Relaxed surfaces of Ba4Sb6O19 (I41/amd)

Miller indices refer to the conventional cell with roughly a = 7.5 Å, c = 31.6 Å. A slab's termination, or an adsorbate's site, needn't be the most stable one. Unless it was free, the lattice is the bulk crystal's, which may come from another functional.

A (1 1 10) slab (32 Ba, 152 O and 48 Sb atoms), relaxed in r2SCAN with the first 92 atoms held:
232
Lattice="10.6228 0 0 0 30.8314 0 0 0 26.5925" pbc="T T F"
Ba 2.73 1.328 11.427
O 1.343 14.401 11.43
Ba 2.581 16.743 11.427
O 3.968 29.817 11.43
Sb 7.94 1.272 11.534
O 9.295 2.815 11.482
Sb 7.995 16.687 11.534
O 6.639 18.23 11.482
O 0.711 9.05 11.569
O 7.256 9.024 11.584
O 9.295 15.218 11.601
O 8.678 24.439 11.584
O 4.6 24.466 11.569
O 6.639 30.633 11.601
O 1.328 3.674 11.702
O 3.984 19.09 11.702
Sb 0 10.841 12.021
Sb 5.311 26.256 12.021
O 6.639 2.591 12.341
O 9.295 18.007 12.341
O 1.328 6.464 12.441
O 3.984 21.879 12.441
Sb 2.628 4.994 12.509
O 9.912 12.631 12.474
O 3.367 12.658 12.458
Sb 2.683 20.41 12.509
O 6.023 28.047 12.474
O 1.944 28.073 12.458
O 3.984 3.451 12.561
Ba 8.042 4.938 12.616
O 9.28 7.28 12.612
O 1.328 18.867 12.561
Ba 7.892 20.354 12.616
O 6.655 22.696 12.612
Ba 5.386 14.327 12.852
Sb 10.595 14.447 12.855
Ba 10.548 29.743 12.852
Sb 5.339 29.863 12.855
O 3.999 6.218 13.239
O 1.313 21.634 13.239
O 9.295 10.051 13.296
O 6.639 25.467 13.296
O 1.328 0.845 13.37
O 4.612 0.845 13.37
O 8.666 0.845 13.37
O 6.639 7.055 13.445
Sb 7.967 8.553 13.37
O 0.699 16.261 13.37
O 3.984 16.261 13.37
O 7.268 16.261 13.37
O 9.295 22.471 13.445
Sb 7.967 23.969 13.37
O 1.313 10.888 13.502
O 3.999 26.304 13.502
Sb 5.339 2.659 13.886
Ba 10.548 2.779 13.889
Sb 10.595 18.075 13.886
Ba 5.386 18.195 13.889
O 6.655 9.826 14.129
Ba 7.892 12.168 14.125
O 9.28 25.242 14.129
Ba 8.042 27.584 14.125
Sb 2.683 12.112 14.232
O 1.328 13.655 14.18
Sb 2.628 27.528 14.232
O 3.984 29.071 14.18
O 1.944 4.448 14.282
O 6.023 4.475 14.267
O 3.984 10.643 14.3
O 3.367 19.864 14.282
O 9.912 19.891 14.267
O 1.328 26.058 14.3
O 9.295 14.515 14.4
O 6.639 29.931 14.4
Sb 5.311 6.266 14.719
Sb 0 21.681 14.719
O 3.984 13.432 15.039
O 1.328 28.848 15.039
O 6.639 1.889 15.139
O 9.295 17.304 15.139
Sb 7.94 0.419 15.207
O 4.6 8.056 15.172
O 8.678 8.083 15.157
Sb 7.995 15.835 15.207
O 0.711 23.472 15.172
O 7.256 23.498 15.157
Ba 2.73 0.363 15.314
O 3.968 2.705 15.31
O 6.639 14.292 15.259
Ba 2.581 15.779 15.314
O 1.343 18.121 15.31
O 9.295 29.707 15.259
O 6.972 2.871 7.07
O 4.416 10.894 7.39
O 0.888 26.312 7.382
O 9.38 0.673 7.88
O 6.467 16.093 7.923
O 3.857 4.972 8.027
O 9.054 10.012 7.983
O 10.189 10.754 8.013
Sb 7.723 17.565 8.01
O 6.914 25.476 7.991
O 1.398 20.247 8.122
O 5.703 26.111 8.055
Sb 8.262 2.201 8.157
O 5.623 13.679 8.449
O 10.309 29.121 8.395
Ba 8.005 6.26 8.562
Ba 7.888 21.689 8.633
O 9.332 3.666 8.699
Sb 5.289 11.774 8.727
O 6.66 19.021 8.707
Sb 0.029 27.212 8.715
Ba 2.067 9.724 8.785
O 1.767 23.007 8.831
Ba 3.238 25.123 8.78
O 3.522 7.663 8.938
O 6.781 8.529 8.942
O 1.939 13.386 8.942
O 3.981 19.803 8.924
O 3.364 28.782 8.938
O 1.363 4.38 8.953
Sb 2.628 5.964 9.023
Sb 2.66 21.323 9.005
O 9.151 23.935 8.961
Ba 10.01 13.091 9.35
Ba 5.905 28.494 9.314
Sb 5.399 15.38 9.382
Sb 10.526 30.796 9.363
O 1.075 7.098 9.505
O 6.962 11.369 9.52
O 4.181 22.508 9.539
O 8.988 26.793 9.517
O 0.633 1.741 9.681
O 7.256 1.71 9.723
O 8.651 17.137 9.698
O 4.656 17.164 9.732
Ba 5.223 3.701 9.793
Sb 8.056 9.573 9.841
Sb 7.873 25.006 9.832
O 9.323 8.04 9.918
O 6.593 23.471 9.916
Ba 0.07 19.108 9.994
O 4.003 11.654 10.139
O 1.301 27.074 10.134
Sb 0.059 3.707 10.183
Sb 5.276 19.098 10.159
O 6.672 5.479 10.45
O 4.022 14.609 10.522
O 9.262 20.928 10.512
O 1.276 30.013 10.5
O 9.245 10.917 10.622
O 6.702 26.342 10.638
O 9.862 5.414 10.709
O 1.236 11.585 10.701
Sb 2.617 13.02 10.659
O 6.074 20.827 10.701
O 4.07 26.99 10.702
Sb 2.695 28.439 10.663
O 9.173 30.749 10.722
O 3.381 5.408 10.752
O 6.751 15.335 10.752
O 1.925 20.84 10.767
Ba 5.145 7.564 11.026
Ba 0.183 23.018 10.993
Sb 0.028 7.261 11.186
Sb 5.273 22.676 11.18
Sb 5.274 9.867 15.539
Sb 0.026 25.301 15.539
Ba 0.139 9.628 15.689
Ba 5.134 25.059 15.671
O 9.313 1.659 15.894
O 6.69 17.236 15.891
O 4.01 5.544 15.972
O 6.059 11.639 15.974
O 1.847 11.721 15.955
O 1.343 20.991 15.969
O 9.868 27.044 15.995
O 3.426 27.101 15.965
Sb 2.656 19.543 16.134
Sb 2.675 4.07 16.159
O 9.202 11.543 16.229
O 4.007 18.004 16.191
O 1.347 2.534 16.252
O 6.719 26.915 16.262
O 6.483 6.243 16.368
O 9.525 21.569 16.389
O 7.063 20.84 16.646
Sb 10.597 28.918 16.641
Sb 5.364 13.374 16.662
Sb 8.004 22.724 16.721
O 9.063 5.96 16.844
Sb 7.886 7.541 16.812
O 7.151 0.09 16.911
O 1.396 5.432 16.915
O 6.524 9.005 16.858
Ba 10.419 13.514 16.895
O 8.71 15.583 16.941
O 4.026 20.882 16.894
Ba 5.468 28.937 16.882
O 0.686 30.756 16.907
O 9.204 24.252 16.995
Ba 6.022 3.456 17.21
O 4.141 10.044 17.164
O 4.648 15.437 17.216
Ba 9.955 18.798 17.191
O 1.081 25.377 17.193
Sb 5.381 17.175 17.268
Sb 10.56 1.719 17.413
O 9.734 3.536 17.617
Ba 3.31 7.533 17.562
Ba 1.934 22.97 17.618
Sb 2.59 11.239 17.694
Sb 2.671 26.649 17.71
O 3.586 3.681 17.78
O 1.733 9.505 17.815
O 3.868 12.751 17.759
O 1.819 19.094 17.77
O 3.504 24.895 17.807
O 1.349 28.073 17.795
O 6.647 13.351 18.016
Sb 5.671 20.867 18.019
O 6.624 23 18.003
O 9.261 28.788 17.965
Sb 10.406 5.28 18.084
Ba 7.717 10.988 18.145
Ba 8.297 26.546 18.118
O 8.793 8.456 18.155
O 5.84 18.598 18.4
O 1.309 12.222 18.65
O 3.981 27.593 18.655
O 0.045 1.475 19.224

A (101) slab (16 Ba, 76 O and 24 Sb atoms), relaxed in r2SCAN with the first 49 atoms held:
116
Lattice="7.5115 0 0 -3.7557 16.106 0 0 0 30.0851" pbc="T T F"
O 5.634 3.198 12.43
O 0.447 9.218 12.379
O 3.309 9.218 12.379
O 1.878 3.808 12.576
O -3.331 14.509 12.751
O -0.425 14.509 12.751
Ba -0.106 5.197 12.909
Ba 3.861 5.197 12.909
Sb -1.878 13.179 12.932
O -0.445 11.757 13.008
O 4.2 11.757 13.008
Ba 1.878 13.225 13.012
O 1.878 6.937 13.326
O 4.181 0.93 13.357
O 7.086 0.93 13.357
O -1.878 9.426 13.923
Sb 5.634 2.033 14.121
Sb -0.039 10.095 14.083
Sb 3.795 10.095 14.083
Ba 1.878 1.955 14.171
O 1.878 10.813 14.256
O -0.445 3.266 14.834
O 4.2 3.266 14.834
O -1.878 13.42 14.881
O 0.447 8.54 15.204
O 3.309 8.54 15.204
Sb 1.878 7.177 15.315
O 0.447 5.814 15.425
O 3.309 5.814 15.425
O 5.634 0.935 15.749
O -0.445 11.088 15.796
O 4.2 11.088 15.796
O 1.878 3.541 16.374
Sb -0.039 4.26 16.546
Sb 3.795 4.26 16.546
Sb -1.878 12.322 16.509
Ba 1.878 12.399 16.458
O 5.634 4.929 16.707
O 1.878 7.417 17.303
O -0.425 13.424 17.272
O 4.181 13.424 17.272
Ba 1.878 1.129 17.618
O -0.445 2.598 17.622
O 4.2 2.598 17.622
Sb 5.634 1.175 17.698
Ba -0.106 9.157 17.721
Ba 3.861 9.157 17.721
O 0.425 15.952 17.879
O 3.331 15.952 17.879
O 0.536 9.923 7.695
O 3.219 9.923 7.695
O 0.445 7.26 7.981
O 3.311 7.26 7.981
Sb 1.878 8.654 8.065
O 5.634 2.807 8.519
O -0.471 13.111 8.507
O 4.227 13.111 8.507
Ba 1.878 14.249 8.818
O 1.878 5.201 9.149
O 5.634 6.424 9.101
Sb 0.027 5.997 9.359
Sb 3.728 5.997 9.359
Sb -1.878 13.997 9.416
O -3.28 15.299 9.949
O -0.475 15.299 9.949
O 1.878 9.04 10.013
Ba 1.878 2.749 10.066
Ba -0.049 10.965 10.08
Ba 3.805 10.965 10.08
O -0.398 4.362 10.321
O 4.154 4.362 10.321
Sb 5.634 2.886 10.391
O 4.151 1.623 10.632
O 7.116 1.623 10.632
O 1.878 12.352 10.572
O 0.413 6.939 10.984
O 3.343 6.939 10.984
O -1.878 12.824 10.983
O 1.878 15.423 11.433
Sb -0.001 0.009 11.673
Sb 3.757 0.009 11.673
Sb 1.878 8.096 11.728
O 1.878 0.687 11.864
O 1.878 10.542 18.151
O -1.878 11.146 18.219
O 0.408 5.107 18.25
O 3.348 5.107 18.25
O 1.878 13.654 18.788
Sb 1.878 6.202 18.967
Sb 0.007 14.351 18.969
Sb 3.749 14.351 18.969
O -1.878 15.034 19.201
O 5.634 1.57 19.634
O 0.419 7.433 19.665
O 3.337 7.433 19.665
O 1.878 2.019 20.006
O -0.387 12.744 20.024
O 4.143 12.744 20.024
Sb -1.878 11.472 20.24
O -0.428 9.964 20.287
O 4.183 9.964 20.287
Ba -0.007 3.443 20.387
Ba 3.763 3.443 20.387
Ba 1.878 11.534 20.531
O 1.878 5.226 20.605
O 0.482 15.225 20.675
O 3.274 15.225 20.675
Sb 5.634 0.442 21.226
Sb -0.002 8.366 21.301
Sb 3.758 8.366 21.301
Ba 1.878 0.132 21.72
O 5.634 7.835 21.825
O 1.878 8.922 21.831
O 4.215 1.349 22.11
O 7.053 1.349 22.11
O -1.878 11.511 22.111

A (112) slab (24 Ba, 114 O and 36 Sb atoms), relaxed in r2SCAN with the first 76 atoms held:
174
Lattice="10.6228 0 0 0 16.5381 0 0 0 30.8901" pbc="T T F"
Sb 7.94 4.157 12.286
O 3.367 8.225 12.277
O 9.912 8.215 12.306
Sb 7.995 12.426 12.286
O 1.944 16.494 12.277
O 6.023 16.485 12.306
Ba 2.73 4.184 12.403
Ba 2.581 12.453 12.403
O 6.639 2.631 12.536
O 9.295 10.9 12.536
O 3.984 1.835 12.93
O 1.328 10.104 12.93
Sb 0 6.563 13.131
Sb 5.311 14.832 13.131
O 9.295 3.022 13.332
O 6.639 11.291 13.332
O 1.328 2.227 13.727
O 3.984 10.496 13.727
Ba 8.042 0.673 13.859
Ba 7.892 8.942 13.859
Sb 2.628 0.7 13.976
O 0.711 4.911 13.957
O 7.256 4.901 13.986
Sb 2.683 8.969 13.976
O 4.6 13.18 13.957
O 8.678 13.17 13.986
O 1.313 7.565 14.222
O 3.999 15.835 14.222
O 9.295 6.797 14.613
O 6.639 15.066 14.613
Ba 5.237 3.379 14.777
Ba 0.075 11.648 14.777
Sb 0.027 3.287 14.853
Sb 5.284 11.556 14.853
O 3.984 7.9 14.987
O 1.328 16.169 14.987
O 6.655 7.169 15.39
O 9.28 15.438 15.39
O 3.355 1.576 15.646
O 6.639 1.576 15.646
O 9.924 1.576 15.646
Sb 7.967 5.71 15.646
O 1.957 9.845 15.646
O 6.01 9.845 15.646
O 9.295 9.845 15.646
Sb 7.967 13.979 15.646
O 9.28 4.251 15.902
O 6.655 12.52 15.902
O 1.328 3.521 16.306
O 3.984 11.79 16.306
Sb 5.284 8.134 16.439
Sb 0.027 16.403 16.439
Ba 0.075 8.041 16.516
Ba 5.237 16.31 16.516
O 6.639 4.624 16.68
O 9.295 12.893 16.68
O 3.999 3.855 17.07
O 1.313 12.124 17.07
Sb 2.628 2.451 17.316
O 4.6 6.51 17.336
O 8.678 6.519 17.307
Sb 2.683 10.72 17.316
O 0.711 14.779 17.336
O 7.256 14.788 17.307
Ba 8.042 2.479 17.433
Ba 7.892 10.748 17.433
O 1.328 0.925 17.566
O 3.984 9.194 17.566
O 9.295 0.13 17.96
O 6.639 8.399 17.96
Sb 5.311 4.857 18.161
Sb 0 13.126 18.161
O 3.984 1.316 18.362
O 1.328 9.585 18.362
O 6.639 0.521 18.757
O 9.295 8.79 18.757
O 9.193 3.231 7.929
Sb 3.943 6.813 7.952
O 6.739 10.31 8.204
Sb 10.428 16.429 8.219
O 4.035 4.801 8.357
O 1.304 13.01 8.415
O 9.359 12.16 8.553
Ba 2.901 2.474 8.71
O 6.608 3.867 8.729
Ba 2.403 10.721 8.688
O 2.094 6.559 8.927
O 5.718 6.632 8.905
O 9.749 14.817 8.978
O 3.36 14.881 9.006
Sb 7.932 2.506 9.118
Sb 8.211 10.81 9.162
O 9.1 0.87 9.289
O 3.784 8.393 9.406
O 1.303 0.25 9.502
Ba 10.42 5.171 9.498
Ba 5.405 13.505 9.61
Sb 5.385 4.951 9.846
Sb 10.617 13.265 9.785
O 6.579 1.333 9.91
O 9.252 9.469 10.009
O 3.912 0.669 10.358
O 1.35 3.372 10.37
O 1.303 8.879 10.353
O 3.975 11.577 10.376
O 0.657 11.489 10.612
Sb 2.638 15.661 10.589
O 4.594 3.27 10.659
O 8.727 3.285 10.712
Sb 2.605 7.385 10.652
O 7.233 11.556 10.659
O 3.968 5.938 10.945
O 1.263 14.266 10.951
Ba 5.317 9.683 11.121
O 9.27 13.404 11.211
O 6.683 5.238 11.276
Ba 0.027 1.573 11.432
Sb 5.312 1.563 11.419
Sb 0.005 9.823 11.459
O 1.262 6.3 11.622
O 4.012 14.587 11.651
O 9.332 5.552 12.013
O 6.61 13.821 12.005
Sb 7.933 7.269 18.927
Sb 8.016 15.541 18.912
O 6.041 3.206 18.966
O 9.885 11.471 18.983
O 1.941 3.003 19.074
O 3.306 11.387 19.109
O 6.557 5.893 19.303
Ba 3.003 7.588 19.323
O 9.359 14.166 19.296
Ba 2.297 15.81 19.327
O 4.081 5.12 19.727
O 1.229 13.388 19.667
Sb 5.302 1.593 19.81
Sb 10.617 9.835 19.804
O 6.707 14.443 19.842
O 1.336 5.434 19.959
O 9.195 6.252 19.983
O 3.832 13.831 20.339
Sb 2.641 4.046 20.556
O 0.684 8.104 20.674
O 7.312 8.065 20.683
Sb 2.531 12.271 20.749
O 8.578 16.33 20.694
O 4.649 16.404 20.748
O 4.086 2.623 20.949
Ba 10.259 2.213 21.045
O 1.193 10.765 20.98
Ba 5.716 10.514 21.114
Sb 0.053 6.202 21.233
Sb 5.413 14.494 21.214
O 6.633 1.895 21.316
O 9.258 10.097 21.315
O 4.242 8.291 21.445
O 1.137 0.055 21.47
Ba 5.568 6.324 21.804
Ba 10.394 14.457 21.826
O 1.774 3.082 21.943
O 3.576 11.173 21.933
O 10.009 4.611 21.972
O 2.953 5.596 22.093
Sb 8.469 8.593 22.144
O 5.926 12.964 22.121
Sb 7.498 0.436 22.154
O 1.835 13.266 22.239
O 1.798 6.28 22.53
Ba 2.937 0.984 22.696
O 9.739 7.32 22.724
Ba 2.315 9.135 22.723
O 6.294 15.627 22.721
O 8.845 0.971 23.266
O 7.095 8.999 23.287

A (101) slab (32 Ba, 152 O and 48 Sb atoms), relaxed in r2SCAN with the first 106 atoms held:
232
Lattice="15.023 0 0 -3.7557 16.106 0 0 0 30.4088" pbc="T T F"
O 5.634 3.198 12.43
O 13.145 3.198 12.43
O 0.447 9.218 12.379
O 3.309 9.218 12.379
O 7.958 9.218 12.379
O 10.82 9.218 12.379
O 1.878 3.808 12.576
O 9.389 3.808 12.576
O -3.331 14.509 12.751
O -0.425 14.509 12.751
O 4.181 14.509 12.751
O 7.086 14.509 12.751
Ba -0.106 5.197 12.909
Ba 3.861 5.197 12.909
Ba 7.406 5.197 12.909
Ba 11.373 5.197 12.909
Sb -1.878 13.179 12.932
Sb 5.634 13.179 12.932
O -0.445 11.757 13.008
O 4.2 11.757 13.008
O 7.067 11.757 13.008
O 11.712 11.757 13.008
Ba 1.878 13.225 13.012
Ba 9.389 13.225 13.012
O 1.878 6.937 13.326
O 9.389 6.937 13.326
O 4.181 0.93 13.357
O 7.086 0.93 13.357
O 11.692 0.93 13.357
O 14.598 0.93 13.357
O -1.878 9.426 13.923
O 5.634 9.426 13.923
Sb 5.634 2.033 14.121
Sb 13.145 2.033 14.121
Sb -0.039 10.095 14.083
Sb 3.795 10.095 14.083
Sb 7.473 10.095 14.083
Sb 11.306 10.095 14.083
Ba 1.878 1.955 14.171
Ba 9.389 1.955 14.171
O 1.878 10.813 14.256
O 9.389 10.813 14.256
O -0.445 3.266 14.834
O 4.2 3.266 14.834
O 7.067 3.266 14.834
O 11.712 3.266 14.834
O -1.878 13.42 14.881
O 5.634 13.42 14.881
O 0.447 8.54 15.204
O 3.309 8.54 15.204
O 7.958 8.54 15.204
O 10.82 8.54 15.204
Sb 1.878 7.177 15.315
Sb 9.389 7.177 15.315
O 0.447 5.814 15.425
O 3.309 5.814 15.425
O 7.958 5.814 15.425
O 10.82 5.814 15.425
O 5.634 0.935 15.749
O 13.145 0.935 15.749
O -0.445 11.088 15.796
O 4.2 11.088 15.796
O 7.067 11.088 15.796
O 11.712 11.088 15.796
O 1.878 3.541 16.374
O 9.389 3.541 16.374
Sb -0.039 4.26 16.546
Sb 3.795 4.26 16.546
Sb 7.473 4.26 16.546
Sb 11.306 4.26 16.546
Sb -1.878 12.322 16.509
Sb 5.634 12.322 16.509
Ba 1.878 12.399 16.458
Ba 9.389 12.399 16.458
O 5.634 4.929 16.707
O 13.145 4.929 16.707
O 1.878 7.417 17.303
O 9.389 7.417 17.303
O -0.425 13.424 17.272
O 4.181 13.424 17.272
O 7.086 13.424 17.272
O 11.692 13.424 17.272
Ba 1.878 1.129 17.618
Ba 9.389 1.129 17.618
O -0.445 2.598 17.622
O 4.2 2.598 17.622
O 7.067 2.598 17.622
O 11.712 2.598 17.622
Sb 5.634 1.175 17.698
Sb 13.145 1.175 17.698
Ba -0.106 9.157 17.721
Ba 3.861 9.157 17.721
Ba 7.406 9.157 17.721
Ba 11.373 9.157 17.721
O 0.425 15.952 17.879
O 3.331 15.952 17.879
O 7.937 15.952 17.879
O 10.842 15.952 17.879
O 1.878 10.547 18.054
O 9.389 10.547 18.054
O -1.878 11.156 18.2
O 5.634 11.156 18.2
O 0.447 5.137 18.251
O 3.309 5.137 18.251
O 7.958 5.137 18.251
O 10.82 5.137 18.251
O 1.877 10.185 7.418
O 9.388 10.185 7.418
O 0.322 7.405 8.002
O 3.434 7.406 8.002
O 7.833 7.405 8.002
O 10.945 7.406 8.002
Sb 1.878 8.511 8.123
Sb 9.389 8.511 8.123
O 5.634 2.958 8.525
O 13.146 2.958 8.525
O -0.459 13.041 8.534
O 4.215 13.041 8.534
O 7.052 13.041 8.534
O 11.726 13.041 8.534
Ba 1.878 14.248 8.862
Ba 9.389 14.248 8.862
O 1.878 5.304 8.972
O 9.389 5.304 8.972
O 5.634 6.443 9.047
O 13.145 6.443 9.047
Sb 0 5.97 9.354
Sb 3.755 5.97 9.354
Sb 7.512 5.97 9.354
Sb 11.267 5.97 9.354
Sb -1.878 13.964 9.393
Sb 5.634 13.964 9.393
O 1.878 9.073 9.985
O 9.389 9.073 9.985
O -3.278 15.263 9.953
O -0.478 15.263 9.953
O 4.233 15.263 9.953
O 7.034 15.263 9.953
Ba 1.878 2.791 10.135
Ba 9.389 2.791 10.135
Ba -0.031 11.036 10.195
Ba 3.787 11.036 10.196
Ba 7.481 11.036 10.195
Ba 11.298 11.036 10.196
Sb 5.634 2.867 10.372
Sb 13.145 2.867 10.372
O -0.378 4.391 10.379
O 4.134 4.391 10.379
O 7.133 4.391 10.379
O 11.646 4.391 10.379
O 4.147 1.606 10.609
O 7.12 1.606 10.61
O 11.659 1.606 10.609
O 14.631 1.606 10.61
O 1.878 12.34 10.629
O 9.389 12.34 10.629
O 0.429 6.971 10.933
O 3.327 6.971 10.933
O 7.94 6.971 10.933
O 10.838 6.971 10.933
O -1.878 12.811 10.989
O 5.634 12.811 10.989
O 1.878 15.419 11.427
O 9.389 15.419 11.427
Sb 0.002 0.006 11.671
Sb 3.754 0.006 11.671
Sb 7.513 0.006 11.671
Sb 11.265 0.006 11.671
Sb 1.878 8.092 11.748
Sb 9.389 8.092 11.748
O 1.878 0.688 11.849
O 9.389 0.688 11.849
O 1.878 13.658 18.777
O 9.389 13.658 18.777
Sb 1.868 6.218 18.992
Sb 9.379 6.218 18.992
Sb 0.011 14.356 18.968
Sb 3.749 14.361 18.967
Sb 7.522 14.356 18.968
Sb 11.261 14.361 18.967
O -1.872 15.031 19.197
O 5.64 15.031 19.197
O 5.642 1.576 19.628
O 13.153 1.576 19.628
O 3.364 7.423 19.638
O 10.876 7.423 19.638
O 0.427 7.453 19.724
O 7.939 7.453 19.724
O 1.876 2.03 19.998
O 9.388 2.03 19.998
O -0.369 12.729 20.017
O 7.142 12.729 20.017
O 4.147 12.76 20.007
O 11.659 12.76 20.007
O 4.201 10.025 20.148
O 11.712 10.025 20.148
Sb -1.876 11.501 20.25
Sb 5.636 11.501 20.25
Ba 3.769 3.455 20.4
Ba 11.281 3.455 20.4
O -0.388 9.904 20.443
O 7.124 9.904 20.443
Ba 0.008 3.474 20.451
Ba 7.519 3.474 20.451
Ba 1.886 11.55 20.522
Ba 9.397 11.55 20.522
O 1.91 5.225 20.605
O 9.422 5.225 20.605
O 0.486 15.219 20.672
O 3.273 15.228 20.669
O 7.997 15.219 20.672
O 10.785 15.228 20.669
Sb 5.637 0.45 21.225
Sb 13.148 0.45 21.225
Sb 3.763 8.478 21.16
Sb 11.275 8.478 21.16
Sb -0.002 8.276 21.425
Sb 7.51 8.276 21.425
Ba 1.879 0.15 21.731
Ba 9.39 0.15 21.731
O 2.054 9.045 21.747
O 9.566 9.045 21.747
O 5.41 7.808 21.762
O 12.921 7.808 21.762
O 4.212 1.35 22.095
O 7.057 1.353 22.102
O 11.723 1.35 22.095
O 14.568 1.353 22.102
O -1.99 11.491 22.103
O 5.522 11.491 22.103
O 0.21 7.3 22.933
O 7.721 7.3 22.933
